Relaxed structures from a DFT study of interstitial H near the interface of Si3N4 on Si(111)

They can include metastable forms and reference structures, such as a clean host or a free molecule. Learned potentials proposed many of the starting structures, and made any amorphous part.

A periodic cell (H51N166Si344, charge +1), relaxed in HSE06:
561
Lattice="11.5491 13.3358 0 -11.5491 13.3358 0 -0.9832 0.6514 26.3475" pbc="T T T"
Si 1.613 3.388 0.495
Si -4.112 6.503 0.454
Si -0.401 6.684 0.467
Si 1.615 16.722 0.496
Si -4.11 19.839 0.455
Si -0.398 20.02 0.467
Si 3.613 6.92 0.578
Si 3.616 20.258 0.567
Si -5.86 10.204 0.714
Si 1.782 10.182 0.653
Si 5.691 10.202 0.716
Si -0.323 13.648 0.729
Si 11.227 13.649 0.727
Si -6.261 16.934 0.707
Si 5.287 16.935 0.705
Si 1.784 23.518 0.654
Si -8.055 13.524 0.772
Si 3.495 13.522 0.77
Si -2.226 10.234 0.928
Si -2.224 23.569 0.927
Si -2.198 3.384 0.992
Si -2.197 16.72 0.992
Si -4.059 13.519 1.149
Si 7.489 13.517 1.147
Si 1.645 5.685 1.189
Si 1.649 19.021 1.185
Si -0.229 8.997 1.262
Si -0.227 22.333 1.262
Si -4.07 8.849 1.39
Si 7.481 8.849 1.392
Si -7.862 9.1 1.452
Si 3.687 9.101 1.452
Si -9.971 12.397 1.492
Si -6.08 12.403 1.548
Si 1.579 12.397 1.491
Si 5.469 12.401 1.549
Si -6.097 19.096 1.528
Si 5.45 19.098 1.526
Si -2.216 5.663 1.59
Si -8.057 15.722 1.568
Si 3.494 15.72 1.568
Si -4.278 15.813 1.607
Si 7.27 15.811 1.604
Si -2.214 18.999 1.59
Si -0.219 2.411 1.715
Si -0.218 15.747 1.715
Si -2.112 12.421 1.799
Si 9.437 12.422 1.796
Si 1.672 5.691 3.67
Si -0.221 9.015 3.716
Si 1.673 19.028 3.668
Si -0.221 22.351 3.717
Si -4.098 8.982 3.792
Si 7.452 8.981 3.794
Si 3.639 9.056 3.814
Si 3.639 22.392 3.813
Si -2.194 5.714 3.929
Si -9.917 12.397 3.865
Si -6.062 12.411 3.889
Si 1.634 12.398 3.864
Si 5.487 12.41 3.89
Si -7.99 15.727 3.914
Si 3.56 15.727 3.913
Si -4.157 15.758 3.945
Si 7.391 15.757 3.942
Si -6.033 19.086 3.891
Si -2.193 19.05 3.93
Si 5.515 19.086 3.889
Si -0.241 2.383 4.025
Si -0.241 15.72 4.025
Si -2.119 12.392 4.08
Si 9.429 12.392 4.078
Si 1.697 7.907 4.535
Si 1.697 21.243 4.535
Si 3.571 4.622 4.633
Si -2.146 7.951 4.618
Si -4.123 11.249 4.597
Si 7.427 11.249 4.599
Si -7.975 11.274 4.612
Si 3.575 11.273 4.613
Si 3.572 17.958 4.632
Si -2.145 21.287 4.62
Si -0.228 4.631 4.653
Si -6.021 7.958 4.676
Si 5.528 7.958 4.676
Si -0.211 11.211 4.684
Si -9.875 14.595 4.744
Si -6.06 14.627 4.708
Si -2.213 14.642 4.748
Si 1.675 14.595 4.743
Si 5.49 14.626 4.708
Si 9.335 14.641 4.747
Si -4.126 17.964 4.715
Si -0.227 17.967 4.652
Si 7.422 17.964 4.712
Si -0.214 24.546 4.687
Si 1.693 7.91 6.929
Si 1.693 21.248 6.93
Si -0.256 4.61 7.018
Si -2.17 7.942 6.982
Si -6.034 7.958 7.029
Si 5.516 7.957 7.029
Si -7.96 11.277 6.956
Si -4.137 11.279 6.972
Si -0.233 11.271 7.025
Si 3.591 11.276 6.957
Si 7.412 11.278 6.974
Si -7.961 17.938 7.021
Si -0.255 17.947 7.018
Si 3.588 17.94 7.019
Si -2.169 21.278 6.985
Si -0.237 24.606 7.028
Si -4.107 4.619 7.055
Si -9.872 14.609 7.089
Si -6.038 14.626 7.058
Si -2.211 14.621 7.095
Si 1.678 14.61 7.088
Si 5.512 14.626 7.058
Si 9.338 14.62 7.095
Si -4.106 17.955 7.059
Si 1.692 10.143 7.72
Si -2.196 10.177 7.709
Si -2.2 23.51 7.719
Si 1.689 23.481 7.72
Si 1.655 3.512 7.849
Si -4.111 6.844 7.79
Si -0.234 6.828 7.756
Si 3.605 6.812 7.801
Si -6.051 10.189 7.798
Si 5.5 10.187 7.8
Si -11.811 13.514 7.842
Si -7.939 13.473 7.799
Si -0.261 13.514 7.839
Si 3.61 13.473 7.797
Si 1.656 16.849 7.848
Si 3.605 20.148 7.8
Si -4.11 20.181 7.793
Si -0.233 20.165 7.758
Si -2.189 3.5 7.864
Si -4.142 13.491 7.862
Si 7.407 13.49 7.864
Si -2.188 16.837 7.864
Si -6.018 16.85 7.861
Si 5.531 16.851 7.859
Si -2.203 10.18 10.031
Si 1.688 10.177 10.044
Si -2.207 23.511 10.044
Si 1.685 23.517 10.043
Si -4.135 6.83 10.138
Si -0.236 6.817 10.103
Si -7.922 13.465 10.132
Si 3.627 13.467 10.131
Si -4.133 20.166 10.143
Si -0.233 20.155 10.105
Si -2.205 3.477 10.241
Si 1.643 3.517 10.226
Si 3.624 6.784 10.171
Si -6.057 10.191 10.162
Si 5.494 10.188 10.165
Si -11.807 13.551 10.213
Si -0.258 13.553 10.21
Si -5.984 16.845 10.247
Si -2.204 16.813 10.242
Si 5.566 16.849 10.246
Si 1.644 16.857 10.225
Si 3.624 20.123 10.169
Si -4.153 13.484 10.256
Si 7.399 13.485 10.258
Si -0.256 9.076 10.709
Si -0.256 22.413 10.716
Si 3.561 9.022 10.84
Si -4.106 9.067 10.834
Si -7.94 15.696 10.835
Si 3.61 15.698 10.832
Si 3.557 22.362 10.835
Si -2.195 5.738 10.868
Si -9.858 12.397 10.879
Si -2.179 12.369 10.876
Si 1.691 12.395 10.871
Si 9.371 12.367 10.883
Si -2.191 19.075 10.869
Si -4.112 22.398 10.857
Si 1.681 5.754 11.006
Si 1.683 19.092 11.009
Si -0.28 2.442 11.12
Si -6.078 12.365 11.112
Si 5.472 12.364 11.106
Si -0.278 15.779 11.119
Si -5.999 19.06 11.104
Si 5.549 19.062 11.106
Si -4.104 15.684 11.16
Si 7.444 15.685 11.161
Si -0.293 9.081 12.996
Si -0.29 22.42 13.003
Si -7.948 15.695 13.133
Si 3.602 15.697 13.13
Si 3.468 22.387 13.148
Si -2.199 5.803 13.187
Si 3.471 9.041 13.157
Si -4.162 9.085 13.152
Si 9.378 12.347 13.205
Si -2.183 12.35 13.198
Si -9.882 12.46 13.217
Si 1.657 12.459 13.208
Si -2.193 19.14 13.189
Si -4.167 22.416 13.183
Si 1.768 5.802 13.395
Si 1.773 19.146 13.397
Si 5.4 12.332 13.543
Si -5.948 19.063 13.549
Si -0.301 2.571 13.557
Si -6.156 12.327 13.55
Si -4.085 15.641 13.637
Si 7.467 15.644 13.637
Si -0.301 15.908 13.555
Si 5.594 19.076 13.552
Si -2.196 8.045 13.87
Si -0.215 11.258 13.873
Si -2.19 21.379 13.882
Si -0.202 24.594 13.888
Si -6.122 8.096 13.999
Si 5.421 8.072 14.021
Si -4.108 11.252 14.013
Si 7.445 11.256 14.017
Si -9.881 14.712 14.04
Si 1.668 14.71 14.03
Si 1.516 8.06 14.061
Si 3.386 11.131 14.149
Si -7.902 17.824 14.085
Si 3.645 17.824 14.088
Si 1.522 21.404 14.07
Si -0.26 5.033 14.202
Si -8.164 11.126 14.172
Si -0.251 18.372 14.203
Si -3.916 4.655 14.337
Si -2.021 14.404 14.29
Si 9.53 14.402 14.295
Si -6.232 14.559 14.342
Si 5.319 14.562 14.336
Si -3.904 17.985 14.336
H -3.919 11.058 15.483
H 7.61 11.061 15.491
N -1.877 8.224 15.588
N -6.167 8.708 15.619
N 0.129 11.227 15.62
N -1.873 21.548 15.601
N 0.145 24.562 15.627
N 5.338 8.622 15.687
N -9.589 14.813 15.748
N 1.963 14.788 15.736
N -7.999 17.237 15.695
N 3.537 17.219 15.691
N -0.55 5.874 15.817
N 1.033 8.432 15.793
N -8.551 10.458 15.812
N 2.994 10.458 15.817
H -4.441 15.472 15.8
H 7.121 15.466 15.798
N -0.539 19.206 15.818
N 1.035 21.772 15.792
N -1.713 13.587 15.854
N 9.844 13.585 15.856
N -3.452 4.795 16.03
H -2.191 9.113 15.962
N -3.438 18.126 16.028
H -2.165 22.449 15.965
N -6.766 14.588 16.073
N 4.785 14.575 16.067
H -5.408 8.374 16.206
H 6.142 8.352 16.247
Si -0.437 7.613 16.303
Si 1.296 10.115 16.284
Si -8.199 15.602 16.313
Si 3.348 15.585 16.307
Si -0.418 20.949 16.307
Si 1.327 23.446 16.317
H -10.013 14.145 16.395
H 1.532 14.128 16.383
Si -1.833 5.007 16.642
Si -7.25 9.577 16.626
Si 4.323 9.639 16.591
Si -1.819 18.34 16.641
H -0.29 3.185 16.677
Si -0.604 12.405 16.651
H -0.275 16.523 16.684
Si -0.584 25.736 16.659
N -4.376 15.573 16.811
N 7.175 15.571 16.809
N -1.261 3.394 16.868
N -1.248 16.728 16.871
Si -2.794 13.373 17.199
Si 8.765 13.371 17.196
N -4.511 13.015 17.272
N 7.043 13.011 17.263
Si -4.417 17.268 17.259
Si 7.116 17.267 17.259
Si -7.484 17.744 17.278
Si 4.036 17.729 17.28
Si -5.603 14.491 17.378
Si 5.947 14.493 17.372
H 3.411 7.539 17.521
H -3.367 7.895 17.53
N 5.642 17.934 17.506
N -5.882 17.961 17.506
H 3.237 20.965 17.512
H -3.356 21.235 17.545
H -8.033 12.421 17.575
H 3.533 12.44 17.58
H 2.062 5.477 17.662
N -6.33 10.572 17.681
N 5.229 10.554 17.7
N -1.888 11.911 17.661
N 0.644 13.025 17.729
N -10.9 13.058 17.731
H 2.012 18.775 17.67
N -1.88 25.251 17.666
N 3.59 8.513 17.829
N 3.663 21.844 17.791
N -8.274 16.248 17.896
N 3.263 16.212 17.889
N 3.001 5.592 18.029
N -0.713 8.162 18.037
N 1.054 10.35 18.016
Si -4.938 11.506 18.04
Si 6.634 11.51 18.039
N 2.95 18.867 18.039
N -0.696 21.493 18.042
N 0.994 23.741 18.019
H 2.675 8.882 18.122
N -1.979 5.819 18.155
H 0.295 13.84 18.227
H -11.252 13.881 18.212
N -1.977 19.151 18.155
Si -1.899 2.715 18.295
Si -1.884 16.047 18.297
Si -2.283 7.442 18.392
N -2.152 14.373 18.437
N 9.385 14.377 18.438
Si -2.257 20.778 18.387
N -3.699 10.362 18.53
N 7.862 10.361 18.526
N 3.231 12.147 18.502
N -8.329 12.158 18.508
N -3.368 3.614 18.642
N -3.357 16.944 18.643
Si -9.994 11.938 18.708
Si 1.566 11.922 18.701
H -1.53 5.368 18.942
H -1.508 18.708 18.936
Si 0.071 9.334 19.039
N -6.416 14.773 19.016
N 5.134 14.769 19.01
Si 0.097 22.676 19.036
Si -2.312 11.22 19.135
Si -2.293 24.557 19.139
H 0.147 3.512 19.175
Si -7.098 11.157 19.178
Si 4.472 11.189 19.203
H 0.152 16.856 19.18
Si -7.111 8.385 19.299
N -0.596 2.884 19.446
N -5.42 8.115 19.374
Si 4.5 8.396 19.407
N -5.394 21.438 19.355
N -5.663 12.067 19.483
N 5.908 12.075 19.477
H -4.214 14.421 19.536
H 7.326 14.404 19.538
Si -7.774 15.901 19.454
Si 3.768 15.898 19.45
N -0.584 16.218 19.45
Si -4.206 9.255 19.677
Si 3.087 18.915 19.748
Si -4.171 22.588 19.676
Si 3.103 5.578 19.757
Si -2.858 14.004 19.943
Si 8.69 14.003 19.945
H -9.894 15.077 19.925
H 1.632 15.125 19.919
N -3.073 7.782 19.99
N -1.198 10.161 20
N -3.056 21.115 19.995
N -1.201 23.489 20.003
Si -3.755 4.176 20.175
N 3.714 7.141 20.167
Si -5.967 13.583 20.169
Si 5.599 13.596 20.166
Si -3.742 17.501 20.177
N 3.712 20.465 20.15
N -4.936 5.415 20.294
N 1.197 8.994 20.339
N -7.423 9.816 20.265
N 4.123 9.83 20.272
N -2.955 12.328 20.313
N 8.594 12.326 20.314
N -7.466 17.508 20.273
N 4.072 17.498 20.272
N -4.922 18.746 20.292
N -10.039 11.965 20.442
N 1.518 11.953 20.431
N 1.188 22.336 20.351
N 1.55 6.1 20.542
Si -4.719 7.015 20.474
N -9.095 15.334 20.496
N 2.449 15.314 20.492
N 1.536 19.441 20.54
Si -4.681 20.339 20.479
H -2.468 7.884 20.81
Si 2.207 21.024 20.833
H -2.451 21.223 20.815
N -2.261 4.522 20.933
Si 2.197 7.683 20.858
N -2.252 17.855 20.936
Si -1.177 3.152 21.017
Si -1.167 16.485 21.022
N -4.342 9.934 21.213
N 7.199 9.93 21.206
N 4.381 12.929 21.244
N -2.375 15.148 21.157
N 9.167 15.148 21.157
N -4.766 16.571 21.233
N 6.776 16.573 21.23
Si -6.024 17.75 21.231
Si 5.512 17.751 21.226
N -7.174 12.96 21.264
Si 1.359 10.487 21.37
Si 1.367 23.821 21.37
Si -8.778 12.513 21.617
Si 2.771 12.519 21.61
N -4.972 13.987 21.562
N 6.567 13.994 21.567
Si -3.81 11.548 21.71
Si 7.749 11.541 21.71
N 0.338 3.913 21.789
Si -1.341 10.099 21.783
N 0.35 17.245 21.794
Si -1.327 23.431 21.782
Si 0.668 5.568 21.91
Si 0.677 18.907 21.909
Si -7.78 9.65 22.032
Si -3.932 15.291 21.975
Si 7.612 15.299 21.975
N -5.013 7.354 22.146
Si 3.755 9.656 22.068
N -5.011 20.691 22.138
Si -9.463 15.303 22.21
Si 2.08 15.307 22.206
N -8.805 10.939 22.334
N 2.734 10.944 22.337
N 2.718 8.269 22.392
N 2.725 21.602 22.378
Si -2.114 5.038 22.522
N -0.834 6.208 22.521
Si -4.945 8.977 22.544
N 0.148 10.426 22.511
Si -2.107 18.372 22.526
N -0.828 19.537 22.528
Si -4.939 22.312 22.544
N 0.154 23.769 22.517
N -2.427 11.167 22.595
Si -6.056 13.141 22.569
Si 5.491 13.131 22.563
N -2.424 24.492 22.594
N -1.938 8.698 22.754
N -9.113 13.684 22.765
N 2.439 13.685 22.756
N -1.933 22.027 22.751
N -6.346 18.324 22.872
N 5.2 18.319 22.873
N -5.016 11.891 23
N 6.538 11.887 22.994
H 2.603 5.48 23.13
N -6.467 9.554 23.06
N 5.085 9.554 23.062
H 2.613 18.822 23.119
N -10.937 15.259 23.19
N 0.61 15.254 23.192
N -3.481 5.513 23.322
N 1.686 5.891 23.286
N -8.206 16.034 23.253
N 3.34 16.032 23.252
N -3.477 18.852 23.321
N 1.694 19.223 23.288
N -1.597 3.603 23.388
Si -5.081 6.111 23.391
N -1.591 16.937 23.392
Si -5.076 19.446 23.394
Si 0.101 3.522 23.491
Si 0.108 16.858 23.495
Si -1.069 7.475 23.654
N -3.731 15.236 23.67
N 7.815 15.237 23.67
Si -1.058 20.808 23.655
Si 1.964 7.542 23.794
Si -2.646 9.923 23.787
Si 1.977 20.881 23.777
Si -2.636 23.25 23.785
N -6.578 13.911 24.01
N 4.966 13.902 24.001
Si -8.243 14.417 24.029
Si 3.304 14.417 24.025
Si -7.142 17.189 24.008
Si 4.404 17.188 24.006
N 0.42 8.209 24.137
N -4.262 9.536 24.075
Si -5.602 10.657 24.067
Si 5.958 10.658 24.071
N 0.429 21.544 24.134
N -4.256 22.868 24.071
Si 0.184 9.944 24.177
Si 0.193 23.279 24.177
Si -2.418 2.667 24.585
Si -5.184 14.861 24.564
Si 6.361 14.856 24.56
Si -2.415 16.001 24.586
N -1.382 10.164 24.904
Si -10.952 15.05 24.899
Si 0.596 15.046 24.901
N -5.936 16.32 24.88
N 5.604 16.311 24.88
N -1.376 23.494 24.905
Si -3.187 5.701 25.006
H 3.897 7.973 24.974
H -9.526 11.193 24.966
H 2.015 11.202 24.962
Si -3.182 19.039 25.006
H 3.899 21.329 24.968
N -1.861 6.872 25.132
N -1.857 20.21 25.133
N 0.634 3.492 25.161
N -4.807 6.45 25.153
N 2.959 7.648 25.181
H 4.955 12.249 25.219
H -6.594 12.253 25.222
N 0.637 16.823 25.164
H -5.253 16.992 25.224
H 6.286 16.982 25.227
N -4.804 19.789 25.152
N 2.967 20.987 25.173
N -1.189 1.472 25.348
N 1.127 10.829 25.265
H -1.422 11.086 25.318
H -8.165 18.905 25.326
H 3.396 18.911 25.322
N 1.13 24.165 25.268
H -1.418 24.418 25.315
N 5.072 11.249 25.379
N -6.481 11.251 25.38
N -9.38 14.332 25.382
N 2.169 14.325 25.379
N -1.189 14.806 25.35
N -7.658 18.031 25.394
N 3.89 18.03 25.394
N -2.997 4.035 25.591
H -3.878 13.323 25.61
H 7.669 13.316 25.608
N -2.996 17.371 25.59
H -3.4 11.27 25.837
H 8.15 11.266 25.835
N -4.473 14.098 25.866
N 7.067 14.088 25.862
